Relaxed point defects in NdOsB4 (Pbam)

Each is one defect in a periodic cell, named by the atoms that it adds and removes. Nearby atoms may have rearranged, and its site needn't be the most stable one. Unless it was free, the lattice is the bulk crystal's, which may come from another functional.

One Nd vacancy (B64Nd15Os16), relaxed in r2SCAN:
95
Lattice="-6.0665 0 7.2669 0 0 -14.5339 0 -11.7428 0" pbc="T T T"
B -0.845 -11.365 -12.767
B -1.29 -9.594 -12.771
B -0.145 -8.114 -12.78
B -0.659 -6.418 -12.722
Os -2.199 -10.67 -10.907
Nd -2.264 -7.656 -10.901
Os -0.834 -4.796 -10.902
Nd -0.764 -1.754 -10.91
B -0.861 -11.378 -9.091
B -1.325 -9.592 -9.094
B -0.153 -8.087 -9.093
B -0.669 -6.405 -9.085
B -3.893 -6.236 -9.087
B -2.176 -5.51 -9.085
B -1.71 -3.712 -9.086
B -2.882 -2.2 -9.083
B -2.382 -0.512 -9.086
B -3.745 -11.176 -8.967
B -3.207 -9.529 -9.038
B -4.365 -8.051 -9.038
Os -2.197 -10.675 -7.267
Nd -2.278 -7.653 -7.267
Os -5.233 -6.946 -7.267
Os -0.836 -4.794 -7.267
Nd -3.798 -4.104 -7.267
Nd -0.771 -1.759 -7.267
Os -3.86 -1.071 -7.267
B -3.745 -11.176 -5.567
B -3.207 -9.529 -5.496
B -4.365 -8.051 -5.496
B -5.917 -3.661 -5.451
B -2.882 -2.2 -5.451
B -4.746 -2.14 -5.451
B -5.219 -0.335 -5.502
B -0.861 -11.378 -5.443
B -1.325 -9.592 -5.44
B -0.153 -8.087 -5.441
B -0.669 -6.405 -5.449
B -3.893 -6.236 -5.447
B -2.176 -5.51 -5.449
B -5.395 -5.343 -5.447
B -1.71 -3.712 -5.448
B -2.382 -0.512 -5.447
Nd -5.296 -9.984 -3.694
Os -2.199 -10.67 -3.627
Nd -2.264 -7.656 -3.633
Os -5.225 -6.955 -3.649
Os -0.834 -4.796 -3.632
Nd -3.795 -4.103 -3.635
Nd -0.764 -1.754 -3.624
Os -3.871 -1.07 -3.642
B -0.845 -11.365 -1.767
B -3.707 -11.212 -1.831
B -1.29 -9.594 -1.763
B -3.183 -9.538 -1.826
B -0.145 -8.114 -1.754
B -4.35 -8.033 -1.825
B -0.659 -6.418 -1.812
B -3.887 -6.24 -1.818
B -2.172 -5.514 -1.817
B -5.395 -5.345 -1.819
B -5.912 -3.66 -1.818
B -1.712 -3.716 -1.816
B -4.748 -2.153 -1.82
B -2.881 -2.203 -1.817
B -2.36 -0.519 -1.809
B -5.215 -0.362 -1.827
Os -2.202 -10.679 0
Nd -5.3 -9.979 0
Nd -2.257 -7.657 0
Os -5.228 -6.953 0
Os -0.831 -4.802 0
Nd -3.795 -4.105 0
Nd -0.754 -1.751 0
Os -3.87 -1.071 0
B -3.707 -11.212 1.831
B -3.183 -9.538 1.826
B -4.35 -8.033 1.825
B -3.887 -6.24 1.818
B -2.172 -5.514 1.817
B -5.395 -5.345 1.819
B -5.912 -3.66 1.818
B -1.712 -3.716 1.816
B -4.748 -2.153 1.82
B -2.881 -2.203 1.817
B -2.36 -0.519 1.809
B -5.215 -0.362 1.827
Os -5.225 -6.955 3.649
Nd -3.795 -4.103 3.635
Os -3.871 -1.07 3.642
Nd -5.296 -9.984 3.694
B -5.395 -5.343 5.447
B -5.917 -3.661 5.451
B -4.746 -2.14 5.451
B -5.219 -0.335 5.502
